FrNiH (Cmcm)

This crystal was modelled from FrPdH (Cmcm; itself a constructed crystal) by replacing Pd by Ni.

How was it computed?
The geometry is from r2SCAN (our DFT code, 500 eV cutoff) under symmetry constraints. Values from PBEsol (our DFT code), the machine-learned potential PET-MAD-S 1.6 and r2SCAN+rVV10 (our DFT code) follow a separate relaxation.

Computing times, on virtual CPUs of a shared Intel Xeon server
Method | k-points | One run
r2SCAN (our DFT code) | 7×7×7 | 1.9 min on 1 CPU
PBEsol (our DFT code) | 7×7×7 | 87 s on 1 CPU
r2SCAN+rVV10 (our DFT code) | 7×7×7 | 2.3 min on 2 CPUs
HSE06 (our DFT code) | 7×7×7 | 2.2 min on 8 CPUs
PET-MAD-S 1.6 | n/a | under 1 s on 1 CPU
One run is the wall time to compute the 6-atom cell from scratch, at fixed geometry with those k-points, plus any analysis of its bands, orbitals and charges, which differs between methods.

The properties listed below are for a state with no moment on Ni. The density of states is a broadened average over interpolated bands, and can be 20% or more from the value at the Fermi level itself.

Where are the atoms?
The crystal is orthorhombic (Cmcm). Its primitive cell in fractional coordinates:
a, b, c = 5.85, 5.85, 4.733 Å; α, β, γ = 90°, 90°, 115.3°
H 0.1075 0.8925 0.75
H 0.8925 0.1075 0.25
Ni 0 0 0.5
Ni 0 0 0
Fr 0.6743 0.3257 0.75
Fr 0.3257 0.6743 0.25

What is known of its stability?
At 0 K, r2SCAN finds no imaginary vibration at the zone centre, though PET-MAD-S 1.6 finds almost no stiffness against one strain. In r2SCAN it is unstable against its elements.

What does the calculation predict?
Property | Method and value
Formation energy (eV/atom) | r2SCAN gives 0.109, PBEsol gives 0.112, r2SCAN+rVV10 gives 0.100
Volume per atom (Å³) | r2SCAN gives 24.40, PBEsol gives 22.84, PET-MAD-S 1.6 gives 24.61, r2SCAN+rVV10 gives 23.46
Bulk modulus (GPa) | PBEsol gives 22
Density of states at E_F (states/eV per atom) | r2SCAN gives 0.36, PBEsol gives 0.41, r2SCAN+rVV10 gives 0.34
Shear modulus (GPa) | PBEsol gives 8
Debye temperature from elasticity (K) | PBEsol gives 124

It has no band gap in r2SCAN, and the states at the Fermi level are mainly Ni d. BEEF-vdW in the program VASP disagrees on the volume per atom, giving 26.38 Å³.